Relaxed surfaces of NaTaW3S8 (P63/mmc)

Miller indices refer to the conventional cell with roughly a = 6.5 Å, c = 14.7 Å. A slab's termination, or an adsorbate's site, needn't be the most stable one. Unless it was free, the lattice is the bulk crystal's, which may come from another functional.

A (0001) slab (4 Na, 32 S, 4 Ta and 12 W atoms), relaxed in r2SCAN:
52
Lattice="6.4487 0 0 0 11.1694 0 0 0 29.8108" pbc="T T F"
Na 0 11.167 7.697
S 1.648 0.956 9.621
S 4.801 0.956 9.621
S 0 3.731 9.629
S 3.224 3.706 9.611
S 1.592 6.527 9.608
S 4.857 6.527 9.608
S 0 9.264 9.618
S 3.224 9.305 9.623
Ta 0 0.001 11.178
W 1.604 2.809 11.176
W 4.845 2.809 11.176
W 0 5.581 11.172
Ta 3.224 5.587 11.165
W 1.628 8.379 11.172
W 4.82 8.379 11.172
W 3.224 11.149 11.177
S 1.64 0.948 12.733
S 4.809 0.948 12.733
S 0 3.731 12.721
S 3.224 3.698 12.737
S 1.586 6.533 12.734
S 4.863 6.533 12.734
S 0 9.274 12.729
S 3.224 9.304 12.723
Na 3.224 5.595 14.906
Na 0 11.159 14.905
S 0 1.886 17.074
S 3.224 1.853 17.09
S 1.584 4.637 17.078
S 4.864 4.637 17.078
S 0 7.45 17.088
S 3.224 7.48 17.081
S 1.638 10.221 17.077
S 4.81 10.221 17.077
W 3.224 0.003 18.639
W 1.62 2.776 18.634
W 4.828 2.776 18.634
W 0 5.605 18.634
Ta 3.224 5.584 18.633
W 1.596 8.376 18.639
W 4.853 8.376 18.639
Ta 0 11.167 18.646
S 0 1.879 20.2
S 3.224 1.854 20.182
S 1.576 4.629 20.19
S 4.872 4.629 20.19
S 0 7.45 20.188
S 3.224 7.49 20.193
S 1.633 10.227 20.203
S 4.816 10.227 20.203
Na 3.224 5.587 22.113

A (10-11) slab (4 Na, 32 S, 4 Ta and 12 W atoms), relaxed in r2SCAN with the first 21 atoms held:
52
Lattice="6.4487 0 0 3.2243 15.9224 0 0 0 25.3598" pbc="T T F"
S 3.224 2.328 11.204
S 6.449 2.331 11.171
W 1.598 0.556 11.491
W 4.851 0.556 11.491
Ta 3.224 8.514 11.499
W 6.449 8.52 11.483
S 1.584 6.722 11.839
S 4.865 6.722 11.839
S 4.865 14.368 12.68
S 8.033 14.368 12.68
Na 3.224 12.005 12.806
S 4.865 9.642 12.932
S 8.033 9.642 12.932
S 1.64 1.365 13.774
S 4.808 1.365 13.774
W 1.626 7.532 14.121
W 4.822 7.532 14.121
Ta 3.224 15.496 14.114
W 6.449 15.49 14.129
S 3.224 5.756 14.441
S 6.449 5.759 14.408
S 4.86 10.382 7.039
S 8.04 10.682 7.134
S 1.578 2.149 7.444
S 4.913 0.288 7.522
Na 8.076 13.357 8.316
S 4.892 3.277 8.529
Ta 3.327 1.5 8.896
W 6.427 1.484 8.956
S 3.211 7.903 9.042
W 5.006 9.573 8.998
W 7.887 9.605 8.996
S 6.458 7.709 9.137
Na 3.404 5.137 10.036
S 3.241 15.327 10.095
S 6.443 15.318 10.09
S 3.224 10.716 10.231
S 6.441 10.778 10.436
S 6.445 13.324 15.185
S 3.234 8.695 15.548
S 3.223 13.379 15.503
Na 6.101 3.088 15.641
S 6.427 8.73 15.556
S 3.223 0.523 16.34
S 6.444 0.277 16.55
W 3.151 6.633 16.574
Ta 6.557 6.644 16.592
W 5.054 14.567 16.626
W 7.837 14.565 16.625
S 4.813 5.249 17.5
S 1.694 6.956 18.324
S 6.446 13.91 18.398

A (0001) slab (2 Na, 16 S, 2 Ta and 6 W atoms), relaxed in r2SCAN with the first 9 atoms held:
26
Lattice="6.4487 0 0 -3.2243 5.5847 0 0 0 27.6421" pbc="T T F"
Ta 0 0 11.178
W -1.598 2.801 11.178
W 1.598 2.801 11.178
W 0 5.568 11.178
S 1.64 0.947 12.737
S 4.808 0.947 12.737
S 0 3.723 12.728
S 3.224 3.691 12.737
Na 0 0 14.905
Na 0 0 7.646
S 1.644 0.949 9.619
S 4.805 0.949 9.619
S 0 3.723 9.621
S 3.224 3.687 9.619
S 0 1.896 16.93
S 3.224 1.862 16.936
S -1.583 4.637 16.93
S 1.583 4.637 16.93
Ta 0 0 18.496
W 3.224 0.009 18.483
W 1.62 2.788 18.483
W 4.828 2.788 18.483
S 0 1.888 20.041
S 3.224 1.862 20.027
S -1.589 4.64 20.041
S 1.589 4.64 20.041

A (11-22) slab (8 Na, 64 S, 8 Ta and 24 W atoms), relaxed in r2SCAN:
104
Lattice="11.1694 0 0 0 16.2456 0 0 0 26.7377" pbc="T T F"
S 7.651 11.753 7.049
S 2.528 3.656 7.064
S 2.277 12.331 7.054
S 9.181 3.9 7.319
Ta 0.294 3.358 7.765
W 0.362 11.375 7.791
S 10.363 9.411 8.014
S 4.537 9.617 8.179
S 6.578 1.435 8.359
S 0.729 1.185 8.47
W 8.685 10.975 8.744
W 2.771 10.951 8.92
Na 5.733 14.948 9.041
W 2.464 2.697 9.229
W 8.346 2.746 9.166
S 10.347 12.547 9.403
S 7.492 8.994 9.506
S 4.652 12.424 9.455
S 6.556 4.262 9.579
S 1.906 8.855 9.705
S 0.757 4.311 9.827
S 3.657 0.717 9.862
Na 8.549 6.256 9.944
S 9.227 0.705 9.996
W 5.598 10.373 10.222
Ta 0.072 10.319 10.362
Ta 5.543 2.179 10.465
W 11.079 2.136 10.567
S 7.518 11.757 10.741
S 1.968 11.761 11.004
S 3.635 3.579 11.12
S 10.295 8.22 11.144
S 4.704 8.27 11.066
S 9.242 3.552 11.22
S 0.889 0.075 11.411
S 6.454 0.098 11.418
W 8.442 9.686 11.688
Na 5.491 5.554 11.837
W 2.848 9.648 11.797
W 2.778 1.476 12.031
Na 11.155 13.7 11.988
W 8.311 1.494 12.075
S 4.72 11.093 12.352
S 7.548 7.584 12.531
S 10.263 11.078 12.455
S 0.908 2.905 12.645
S 1.929 7.576 12.618
S 6.438 2.911 12.655
S 3.668 15.658 12.857
S 9.206 15.654 12.933
W 0.086 8.997 13.24
Ta 5.654 9.007 13.197
W 5.499 0.849 13.498
Ta 11.1 0.839 13.541
S 7.548 10.437 13.805
S 1.916 10.434 13.88
S 3.655 2.27 14.12
S 4.677 6.941 14.092
S 10.316 6.935 14.083
S 9.206 2.262 14.207
S 6.491 15.014 14.283
S 0.864 14.999 14.386
W 2.807 8.37 14.707
W 8.443 8.352 14.662
Na 5.599 12.392 14.75
W 2.736 0.198 14.941
Na 0.094 4.292 14.9
W 8.312 0.16 15.05
S 10.3 9.749 15.32
S 4.696 9.771 15.326
S 7.512 6.294 15.517
S 6.459 1.626 15.594
S 1.95 6.267 15.618
S 0.881 1.576 15.672
S 3.617 14.33 15.734
S 9.236 14.335 15.996
W 5.675 7.71 16.171
Ta 0.042 7.667 16.272
Ta 5.513 15.773 16.376
W 11.156 15.719 16.516
S 7.527 9.141 16.742
Na 8.205 3.59 16.793
S 4.828 5.535 16.91
S 1.927 9.129 16.876
S 3.679 0.992 17.033
S 9.262 0.852 17.231
S 10.198 5.584 17.159
S 6.407 13.545 17.335
S 0.932 13.668 17.283
W 3.121 7.149 17.508
W 8.408 7.1 17.572
Na 11.021 11.143 17.697
W 2.813 15.141 17.818
W 8.069 15.117 17.993
S 4.855 8.661 18.267
S 10.176 8.411 18.379
S 1.047 0.229 18.559
S 6.391 0.435 18.723
W 5.223 14.717 18.947
Ta 5.29 6.488 18.973
S 7.573 5.946 19.419
S 3.056 6.19 19.674
S 3.308 13.76 19.684
S 9.103 14.339 19.688

A (11-22) slab (8 Na, 64 S, 8 Ta and 24 W atoms), relaxed in r2SCAN:
104
Lattice="11.1694 0 0 0 16.2456 0 0 0 26.7377" pbc="T T F"
S 2.524 3.642 7.039
S 2.315 12.246 6.985
S 7.658 11.799 7.065
S 9.179 3.831 7.262
Ta 0.29 3.34 7.757
W 0.379 11.399 7.803
S 10.367 9.436 8.037
S 4.539 9.625 8.205
S 6.601 1.415 8.354
S 0.747 1.17 8.461
W 8.686 10.998 8.752
W 2.735 10.965 8.939
Na 5.796 14.893 9.031
W 2.478 2.695 9.199
W 8.373 2.732 9.152
S 10.358 12.554 9.424
S 7.484 9.015 9.506
S 4.625 12.431 9.481
S 6.584 4.254 9.568
S 1.908 8.856 9.715
S 3.674 0.719 9.84
S 0.771 4.305 9.811
S 9.245 0.694 9.988
Na 8.528 6.302 9.952
W 5.578 10.375 10.231
Ta 0.065 10.313 10.375
Ta 5.569 2.172 10.457
W 11.095 2.13 10.552
S 7.506 11.766 10.747
S 1.95 11.763 11.029
S 3.651 3.577 11.089
S 4.694 8.273 11.083
S 9.258 3.547 11.206
S 10.282 8.221 11.157
S 0.906 0.071 11.398
S 6.47 0.091 11.407
W 8.429 9.691 11.696
Na 5.49 5.561 11.837
W 2.836 9.649 11.816
W 2.792 1.476 12.013
Na 11.158 13.692 11.993
W 8.323 1.49 12.065
S 4.707 11.095 12.367
S 7.534 7.589 12.541
S 10.251 11.077 12.466
S 0.923 2.903 12.631
S 6.454 2.911 12.643
S 1.916 7.576 12.635
S 3.683 15.658 12.839
S 9.218 15.65 12.923
Ta 5.641 9.01 13.212
W 0.072 8.997 13.254
W 5.513 0.849 13.484
Ta 11.113 0.836 13.525
S 7.537 10.442 13.815
S 1.902 10.433 13.899
S 3.669 2.27 14.103
S 4.662 6.944 14.107
S 10.301 6.935 14.094
S 9.22 2.257 14.197
S 6.503 15.015 14.271
S 0.877 14.996 14.371
W 2.793 8.37 14.724
W 8.431 8.356 14.673
Na 5.596 12.4 14.744
W 2.748 0.197 14.922
Na 0.095 4.286 14.901
W 8.325 0.155 15.041
S 4.678 9.775 15.339
S 10.284 9.755 15.331
S 7.496 6.3 15.532
S 6.472 1.626 15.581
S 1.934 6.269 15.648
S 0.891 1.573 15.655
S 3.634 14.329 15.709
S 9.248 14.325 15.991
W 5.659 7.716 16.185
Ta 0.016 7.674 16.281
Ta 5.519 15.778 16.362
W 0.007 15.716 16.506
S 7.51 9.152 16.75
Na 8.226 3.545 16.786
S 4.813 5.541 16.927
S 1.911 9.128 16.898
S 3.677 0.99 17.023
S 9.27 0.831 17.232
S 10.171 5.592 17.17
S 6.396 13.538 17.314
S 0.96 13.661 17.256
W 3.107 7.151 17.539
W 8.381 7.114 17.585
Na 10.958 11.199 17.707
W 2.85 15.127 17.798
W 8.068 15.094 17.985
S 4.838 8.677 18.277
S 10.153 8.431 18.383
S 1.045 0.221 18.533
S 6.387 0.411 18.7
W 5.205 14.693 18.935
Ta 5.294 6.507 18.981
S 7.575 6.015 19.476
S 3.061 6.204 19.699
S 9.096 14.293 19.672
S 3.27 13.845 19.753

A (10-11) slab (8 Na, 64 S, 8 Ta and 24 W atoms), relaxed in r2SCAN with the first 42 atoms held:
104
Lattice="12.8973 0 0 3.2243 15.9224 0 0 0 25.3598" pbc="T T F"
S 3.224 4.29 11.045
S 9.673 4.29 11.045
S 6.449 4.287 11.078
S 12.897 4.287 11.078
W 1.626 2.514 11.365
W 4.822 2.514 11.365
W 8.075 2.514 11.365
W 11.271 2.514 11.365
W 3.224 10.478 11.357
Ta 6.449 10.473 11.372
W 9.673 10.478 11.357
Ta 12.897 10.473 11.372
S 4.808 8.681 11.712
S 8.089 8.681 11.712
S 11.257 8.681 11.712
S 14.538 8.681 11.712
S 1.584 0.404 12.554
S 4.865 0.404 12.554
S 8.033 0.404 12.554
S 11.313 0.404 12.554
Na 6.449 13.964 12.68
Na 12.897 13.964 12.68
S 4.808 11.6 12.806
S 8.089 11.6 12.806
S 11.257 11.6 12.806
S 14.538 11.6 12.806
S 1.584 3.324 13.647
S 4.865 3.324 13.647
S 8.033 3.324 13.647
S 11.313 3.324 13.647
Ta 3.224 1.532 13.987
W 6.449 1.526 14.003
Ta 9.673 1.532 13.987
W 12.897 1.526 14.003
W 4.851 9.49 13.995
W 8.047 9.49 13.995
W 11.299 9.49 13.995
W 14.495 9.49 13.995
S 3.224 7.718 14.282
S 6.449 7.715 14.315
S 9.673 7.718 14.282
S 12.897 7.715 14.315
S 8.081 12.19 6.865
S 11.27 12.188 6.862
S 4.824 12.426 6.933
S 14.529 12.441 6.939
S 1.686 3.046 7.158
S 8.152 3.085 7.158
S 4.809 4.752 7.964
S 11.263 4.781 7.972
Na 3.254 14.568 8.047
W 8.235 11.441 8.842
W 11.113 11.444 8.841
W 3.141 3.404 8.912
Ta 6.574 3.4 8.895
W 9.598 3.408 8.913
Ta 13.012 3.411 8.889
S 6.427 9.784 8.936
S 12.918 9.786 8.935
W 4.674 11.49 8.86
W 14.674 11.491 8.86
S 3.225 9.619 9.028
S 9.676 9.575 9.036
S 3.235 1.346 9.943
S 6.427 1.315 9.928
S 9.68 1.346 9.941
S 12.874 1.309 9.92
Na 6.235 7.026 9.884
Na 12.638 7.026 9.853
S 6.464 12.629 10.059
S 12.885 12.63 10.06
S 9.673 12.702 10.228
S 3.225 12.709 10.282
S 3.224 15.218 15.078
S 9.673 15.226 15.131
S 6.461 15.297 15.299
S 12.882 15.298 15.301
S 3.247 10.696 15.44
S 6.441 10.658 15.419
S 9.694 10.689 15.432
S 12.887 10.659 15.417
Na 3.484 4.978 15.506
Na 9.886 4.979 15.476
S 6.445 2.43 16.324
S 12.897 2.385 16.332
S 3.203 2.219 16.424
S 9.695 2.221 16.423
W 6.523 8.596 16.447
W 12.981 8.6 16.448
W 1.448 0.513 16.499
W 11.448 0.515 16.5
W 5.009 0.56 16.519
W 7.887 0.564 16.518
Ta 3.11 8.593 16.471
Ta 9.548 8.605 16.465
Na 3.195 13.359 17.313
S 4.858 7.224 17.388
S 11.312 7.252 17.395
S 7.969 8.92 18.202
S 14.435 8.959 18.202
S 4.817 15.486 18.42
S 14.522 15.501 18.427
S 8.076 15.739 18.498
S 11.265 15.737 18.495

A (10-13) slab (6 Na, 48 S, 6 Ta and 18 W atoms), relaxed in r2SCAN with the first 29 atoms held:
78
Lattice="6.4487 0 0 3.2243 22.4284 0 0 0 25.6452" pbc="T T F"
S 1.64 4.222 10.77
S 4.808 4.222 10.77
Na 6.449 18.257 11.163
S 1.584 9.863 11.556
S 4.865 9.863 11.556
S 6.449 14.028 12.012
S 3.224 14.058 11.996
W 1.626 0.399 12.086
W 4.822 0.399 12.086
Ta 3.224 11.607 12.091
W 6.449 11.619 12.08
S 4.808 20.406 12.153
S 8.089 20.406 12.153
S 3.224 2.119 12.63
S 6.449 2.1 12.658
Na 6.449 4.957 13.019
S 3.224 7.795 13.408
S 6.449 7.813 13.38
S 4.865 11.936 13.885
S 8.033 11.936 13.885
Ta 6.449 20.735 13.947
W 1.626 9.515 13.953
W 4.822 9.515 13.953
S 3.224 18.313 14.027
S 6.449 18.284 14.042
W 3.224 20.723 13.958
S 1.584 0.05 14.482
S 4.865 0.05 14.482
Na 3.224 14.085 14.876
S 6.449 5.771 7.097
S 3.224 17.316 7.105
S 6.449 17.734 7.321
Na 3.224 22.402 7.637
S 4.842 14.118 7.79
S 8.055 14.118 7.79
S 3.224 5.864 8.068
S 1.636 2.164 8.341
S 4.813 2.164 8.341
W 1.31 4.451 8.487
W 5.138 4.451 8.487
W 3.224 15.72 8.489
Ta 6.449 15.847 8.467
S 3.224 11.989 9.663
S 6.449 11.977 9.691
Na 3.224 7.907 10.064
W 3.224 2.448 10.225
Ta 6.449 2.429 10.236
W 4.854 13.691 10.249
W 8.043 13.691 10.249
S 4.811 16.173 10.234
S 8.087 16.173 10.234
S 3.224 0.049 10.309
S 3.224 22.415 10.338
S 1.675 5.614 15.124
S 4.774 5.614 15.124
W 3.224 7.41 15.748
S 3.224 9.83 15.742
S 6.449 9.815 15.739
Ta 6.449 7.366 15.784
W 4.818 18.678 15.792
W 8.08 18.678 15.792
S 4.854 16.19 15.876
S 8.044 16.19 15.876
S 3.224 20.391 16.342
S 6.449 20.382 16.368
Na 3.224 1.774 16.5
W 1.919 5.302 17.385
W 4.53 5.302 17.385
S 1.65 7.582 17.645
S 4.799 7.582 17.645
W 6.449 16.689 17.596
Ta 3.224 16.594 17.652
S 6.449 3.973 17.89
S 4.841 18.319 18.264
S 8.056 18.319 18.264
S 3.224 3.806 18.631
S 3.224 14.866 18.993
S 6.449 15.131 19.011

A (10-13) slab (6 Na, 48 S, 6 Ta and 18 W atoms), relaxed in r2SCAN with the first 29 atoms held:
78
Lattice="6.4487 0 0 3.2243 22.4284 0 0 0 25.6452" pbc="T T F"
S 1.64 4.222 10.77
S 4.808 4.222 10.77
Na 6.449 18.257 11.163
S 1.584 9.863 11.556
S 4.865 9.863 11.556
S 6.449 14.028 12.012
S 3.224 14.058 11.996
W 1.626 0.399 12.086
W 4.822 0.399 12.086
Ta 3.224 11.607 12.091
W 6.449 11.619 12.08
S 4.808 20.406 12.153
S 8.089 20.406 12.153
S 3.224 2.119 12.63
S 6.449 2.1 12.658
Na 6.449 4.957 13.019
S 3.224 7.795 13.408
S 6.449 7.813 13.38
S 4.865 11.936 13.885
S 8.033 11.936 13.885
Ta 6.449 20.735 13.947
W 1.626 9.515 13.953
W 4.822 9.515 13.953
S 3.224 18.313 14.027
S 6.449 18.284 14.042
W 3.224 20.723 13.958
S 1.584 0.05 14.482
S 4.865 0.05 14.482
Na 3.224 14.085 14.876
S 6.449 5.828 7.142
S 3.224 17.303 7.091
S 6.449 17.797 7.41
Na 3.224 22.396 7.639
S 4.847 14.123 7.794
S 8.05 14.123 7.794
S 3.224 5.898 8.086
S 1.636 2.176 8.337
S 4.813 2.176 8.337
W 1.306 4.464 8.496
W 5.143 4.464 8.496
W 3.224 15.722 8.491
Ta 6.449 15.867 8.483
Na 3.224 8.28 9.665
S 3.224 11.986 9.66
S 6.449 11.976 9.69
Ta 6.449 2.432 10.233
W 3.224 2.454 10.223
S 4.807 16.169 10.247
S 8.09 16.169 10.247
S 3.224 0.054 10.308
W 4.854 13.688 10.25
W 8.043 13.688 10.25
S 3.224 22.417 10.338
S 1.68 5.609 15.191
S 4.769 5.609 15.191
Na 3.224 2.505 15.569
S 3.224 9.847 15.731
S 6.449 9.837 15.726
W 3.224 7.429 15.772
Ta 6.449 7.378 15.796
W 4.819 18.675 15.789
W 8.078 18.675 15.789
S 4.855 16.186 15.864
S 8.042 16.186 15.864
S 3.224 20.386 16.343
S 6.449 20.376 16.367
W 1.85 5.432 17.5
W 4.599 5.432 17.5
S 1.635 7.712 17.636
S 4.814 7.712 17.636
Ta 3.224 16.58 17.641
W 6.449 16.679 17.589
S 6.449 3.996 17.846
S 4.84 18.309 18.259
S 8.057 18.309 18.259
S 3.224 14.833 18.96
S 6.449 15.121 19.005
S 3.224 4.415 19.078

A (10-12) slab (6 Na, 48 S, 6 Ta and 18 W atoms), relaxed in r2SCAN:
78
Lattice="6.4487 0 0 0 18.6303 0 0 0 28.3092" pbc="T T F"
S 1.65 4.761 7.306
S 4.799 4.761 7.306
Ta 0 3.254 8.116
S 0 0.899 8.195
S 3.224 0.926 8.233
W 3.224 3.244 8.165
S 1.628 12.548 8.403
S 4.82 12.548 8.403
Na 0 6.564 9.232
S 3.224 9.202 9.435
S 0 9.436 9.385
W 1.785 11.026 9.911
W 4.664 11.026 9.911
W 1.608 1.446 9.986
W 4.841 1.446 9.986
Na 3.224 14.425 9.986
S 1.588 17.671 10.338
S 4.861 17.671 10.338
S 3.224 3.237 10.423
S 0 3.303 10.424
S 0 11.7 11.42
S 1.622 7.403 11.632
S 4.827 7.403 11.632
S 3.224 11.681 11.666
Ta 0 9.215 11.918
W 3.224 9.206 11.923
W 0 18.222 12.095
Ta 3.224 18.237 12.082
S 1.569 1.389 12.392
S 4.879 1.389 12.392
S 3.224 15.837 12.541
S 0 15.861 12.532
S 1.631 9.772 13.653
S 4.817 9.772 13.653
S 0 5.63 13.798
S 3.224 5.635 13.767
W 1.6 7.404 14.071
W 4.849 7.404 14.071
Na 3.224 2.619 14.155
Na 0 11.934 14.155
W 1.6 16.464 14.238
W 4.849 16.464 14.238
S 0 18.238 14.511
S 3.224 18.233 14.542
S 1.631 14.096 14.656
S 4.817 14.096 14.656
S 0 8.007 15.777
S 3.224 8.031 15.769
S 1.569 3.849 15.918
S 4.879 3.849 15.918
W 0 5.646 16.214
Ta 3.224 5.631 16.228
Ta 0 14.653 16.391
W 3.224 14.662 16.386
S 3.224 12.186 16.644
S 1.622 16.465 16.678
S 4.827 16.465 16.678
S 0 12.168 16.889
S 0 1.934 17.886
S 3.224 2.001 17.886
S 1.588 6.197 17.971
S 4.861 6.197 17.971
W 1.608 3.792 18.323
W 4.841 3.792 18.323
Na 3.224 9.443 18.323
W 1.785 12.842 18.398
W 4.664 12.842 18.398
S 0 14.432 18.925
S 3.224 14.666 18.874
Na 0 17.304 19.077
S 1.628 11.32 19.906
S 4.82 11.32 19.906
W 3.224 1.993 20.144
S 0 4.339 20.114
S 3.224 4.311 20.076
Ta 0 1.984 20.194
S 1.65 0.477 21.004
S 4.799 0.477 21.004

A (11-23) slab (8 Na, 64 S, 8 Ta and 24 W atoms), relaxed in r2SCAN with the first 39 atoms held:
104
Lattice="11.1694 0 0 5.5847 17.7736 0 0 0 25.2515" pbc="T T F"
S 4.638 7.212 10.647
S 10.222 7.181 10.695
S 9.308 16.09 10.676
S 14.86 16.083 10.671
Na 5.585 4.5 10.843
S 0.947 1.818 10.992
S 6.532 1.788 11.039
S 7.446 10.683 11.011
S 13.063 10.69 11.015
W 2.784 8.497 11.531
W 8.369 8.512 11.507
Ta 5.585 17.391 11.519
W 11.153 17.391 11.519
S 7.479 6.319 12.024
S 13.031 6.326 12.028
S 6.532 15.191 12.047
S 12.116 15.221 12
Na 11.169 12.509 12.196
S 4.638 9.828 12.344
S 3.723 0.919 12.363
S 9.275 0.926 12.368
S 10.222 9.797 12.391
Ta 5.585 7.627 12.872
W 11.186 7.627 12.872
W 8.385 16.522 12.86
W 13.97 16.506 12.884
S 4.638 5.427 13.4
S 10.222 5.457 13.352
S 9.275 14.329 13.376
S 14.893 14.336 13.381
Na 11.169 2.745 13.548
S 0.947 0.033 13.744
S 6.532 0.064 13.697
S 7.479 8.935 13.72
S 13.031 8.928 13.716
W 8.369 6.742 14.236
W 2.784 6.757 14.212
W 5.568 15.636 14.224
Ta 11.169 15.636 14.224
S 6.189 2.682 6.732
S 11.667 2.663 6.785
S 7.88 11.516 6.835
S 13.481 11.476 6.759
Ta 5.873 10.808 7.738
W 2.392 1.995 7.806
W 8.059 2.017 7.787
S 10.225 8.966 7.835
W 11.57 10.863 7.802
S 3.69 0.082 7.864
S 9.325 0.072 7.905
S 4.603 8.847 7.875
W 11.403 1.317 8.826
Ta 5.796 1.353 8.799
W 8.199 10.205 8.848
W 13.701 10.18 8.82
S 7.445 8.038 9.295
S 13.021 7.991 9.305
S 6.562 16.913 9.259
S 12.113 16.916 9.292
S 10.235 11.675 9.545
S 9.329 2.729 9.612
S 3.673 2.764 9.591
S 4.613 11.616 9.566
Na 5.568 14.218 9.658
Na 11.526 4.686 9.989
W 2.806 0.465 10.2
W 8.39 0.475 10.184
Ta 11.157 9.348 10.189
W 5.599 9.351 10.179
S 6.548 13.447 14.703
S 1.872 4.567 14.794
S 7.413 4.571 14.771
S 12.151 13.408 14.795
S 4.635 8.058 15.083
S 10.23 8.067 15.06
S 9.284 16.943 15.069
S 14.895 16.933 15.073
W 5.569 5.877 15.564
Ta 11.111 5.868 15.592
W 8.382 14.749 15.555
W 14.033 14.753 15.554
S 14.918 12.43 15.853
S 9.3 12.5 15.923
S 10.146 3.59 16.064
S 4.638 3.653 16.059
Na 6.961 10.704 16.102
Na 5.675 1.04 16.292
Na 12.747 10.713 16.26
S 7.41 7.135 16.435
S 13.025 7.153 16.449
S 12.127 15.931 16.513
S 6.518 15.958 16.457
W 8.53 5.008 16.903
W 3.007 5.052 16.915
Ta 5.391 13.746 16.887
W 10.919 13.814 16.875
S 4.666 6.309 17.802
S 10.136 6.307 17.85
S 9.27 15.103 17.773
S 14.86 15.096 17.782
S 6.464 12.452 18.316
S 7.402 3.982 18.403
S 1.837 4.125 18.428
S 11.898 12.622 18.372

A (10-10) slab (4 Na, 32 S, 4 Ta and 12 W atoms), relaxed in r2SCAN with the first 22 atoms held:
52
Lattice="6.4487 0 0 0 14.9108 0 0 0 26.1018" pbc="T T F"
Na 3.224 0 11.173
W 0 3.728 11.19
Ta 3.224 3.728 11.173
Na 3.224 7.455 11.173
W 0 11.183 11.157
Ta 3.224 11.183 11.173
S 1.584 9.624 12.12
S 4.865 9.624 12.12
S 1.584 12.742 12.12
S 4.865 12.742 12.12
S 0 2.177 13.035
S 0 5.278 13.035
S 3.224 2.169 13.067
S 3.224 5.287 13.067
W 1.598 3.728 13.957
W 4.851 3.728 13.957
W 1.626 11.183 13.974
W 4.822 11.183 13.974
S 0 9.624 14.864
S 3.224 9.633 14.896
S 0 12.742 14.864
S 3.224 12.734 14.896
S 3.224 4.669 7.077
S 0 2.941 7.206
S 3.224 9.49 7.731
S 3.224 12.825 7.7
W 1.723 3.737 8.55
W 4.725 3.737 8.55
W 1.951 11.169 8.767
W 4.498 11.169 8.767
S 0 9.648 9.193
S 0 12.696 9.178
S 1.601 2.118 10.202
S 4.847 2.118 10.202
S 1.555 5.33 10.201
S 4.894 5.33 10.201
S 1.623 2.123 15.866
S 4.825 2.123 15.866
S 1.625 5.333 15.865
S 4.824 5.333 15.865
W 3.224 3.727 16.648
Ta 0 3.729 16.747
W 3.224 11.183 16.748
Ta 0 11.183 16.799
Na 0 7.589 16.991
Na 0 14.775 16.987
S 1.656 9.667 17.752
S 4.793 9.667 17.752
S 1.656 12.699 17.752
S 4.793 12.699 17.752
S 3.224 3.726 18.749
S 0 3.733 18.932

A (20-23) slab (10 Na, 80 S, 10 Ta and 30 W atoms), relaxed in r2SCAN with the first 52 atoms held:
130
Lattice="6.4487 0 0 3.2243 34.2057 0 0 0 27.0906" pbc="T T F"
Na 6.449 1.029 11.357
S 1.584 15.337 11.903
S 4.865 15.337 11.903
S 3.224 32.416 11.946
S 6.449 32.425 11.913
Ta 3.224 13.514 11.965
W 6.449 13.506 11.98
W 4.851 30.621 11.958
W 8.047 30.621 11.958
S 3.224 6.543 12.319
S 6.449 6.566 12.295
S 4.808 23.645 12.337
S 8.089 23.645 12.337
Na 6.449 26 12.574
S 6.449 11.251 12.829
S 4.808 28.354 12.81
S 8.089 28.354 12.81
S 3.224 11.227 12.853
S 1.64 2.456 13.244
S 4.808 2.456 13.244
W 3.224 4.287 13.168
Ta 6.449 4.279 13.182
S 3.224 19.583 13.202
S 6.449 19.574 13.234
W 4.851 21.378 13.19
W 8.047 21.378 13.19
Na 3.224 16.764 13.791
S 6.449 13.954 14.348
S 4.808 31.072 14.338
S 8.089 31.072 14.338
W 1.598 12.151 14.392
W 4.851 12.151 14.392
S 3.224 13.946 14.38
W 3.224 29.241 14.414
Ta 6.449 29.249 14.4
S 3.224 22.301 14.729
S 1.64 5.174 14.772
S 4.808 5.174 14.772
S 6.449 22.278 14.753
Na 6.449 7.529 15.008
S 1.64 9.884 15.245
S 4.808 9.884 15.245
S 3.224 26.986 15.263
S 6.449 26.963 15.287
S 3.224 1.112 15.636
W 1.598 2.907 15.624
W 4.851 2.907 15.624
Ta 3.224 20.014 15.617
W 6.449 20.022 15.603
S 6.449 1.104 15.669
S 4.865 18.191 15.679
S 8.033 18.191 15.679
S 6.463 7.942 6.477
S 3.224 25.173 6.834
Na 3.225 29.108 7.654
S 4.882 31.235 7.912
S 8.017 31.236 7.91
S 3.224 14.022 7.978
S 6.449 14.088 7.962
S 6.449 22.496 8.22
S 1.572 5.105 8.331
S 4.874 5.11 8.33
W 6.452 6.933 8.369
S 3.224 22.236 8.406
W 4.628 24.129 8.421
W 8.269 24.129 8.421
Ta 3.219 6.839 8.479
Na 6.449 19.336 9.098
S 3.224 16.706 9.446
W 1.624 14.926 9.504
W 4.825 14.926 9.504
S 6.449 16.709 9.459
W 6.45 32.049 9.546
Ta 3.224 32.082 9.502
S 4.878 33.874 9.494
S 8.02 33.875 9.493
S 6.449 25.113 9.726
S 1.584 7.963 9.861
S 4.862 7.961 9.856
Na 3.225 10.424 10.147
S 3.224 25.062 10.066
S 1.576 12.65 10.367
S 4.872 12.65 10.367
S 3.224 29.76 10.39
S 6.45 29.773 10.363
W 1.622 5.65 10.739
W 4.826 5.65 10.739
Ta 6.449 22.794 10.721
S 3.224 3.839 10.804
S 6.448 3.856 10.775
S 4.836 20.953 10.808
S 8.061 20.953 10.808
W 3.224 22.758 10.756
Na 6.585 32.482 16.182
Ta 6.449 10.765 16.84
S 1.65 12.595 16.786
S 4.798 12.595 16.786
S 6.471 29.635 16.813
S 3.209 29.727 16.766
W 3.224 10.756 16.858
W 4.736 27.873 16.881
W 8.153 27.871 16.871
S 3.22 3.832 17.19
S 6.462 3.82 17.183
S 4.85 20.9 17.223
S 8.042 20.891 17.224
Na 3.135 23.232 17.305
S 3.224 8.351 17.563
S 4.899 25.459 17.642
S 8.103 25.55 17.894
Ta 3.354 1.577 18.037
W 6.392 1.588 17.993
W 4.87 18.63 18.021
W 8.025 18.625 18.023
S 8.127 33.923 18.025
S 6.447 16.838 18.106
Na 6.449 14.181 18.385
W 1.38 9.384 18.794
W 5.07 9.383 18.794
W 6.315 26.749 18.998
S 3.225 17.436 19.139
Ta 3.503 26.721 19.078
S 6.449 11.21 19.32
S 4.904 28.598 19.31
S 1.581 0.745 19.366
S 6.449 7.603 19.405
S 3.225 10.838 19.368
S 8.1 28.341 19.364
S 4.925 2.502 19.582
S 6.448 19.487 19.566
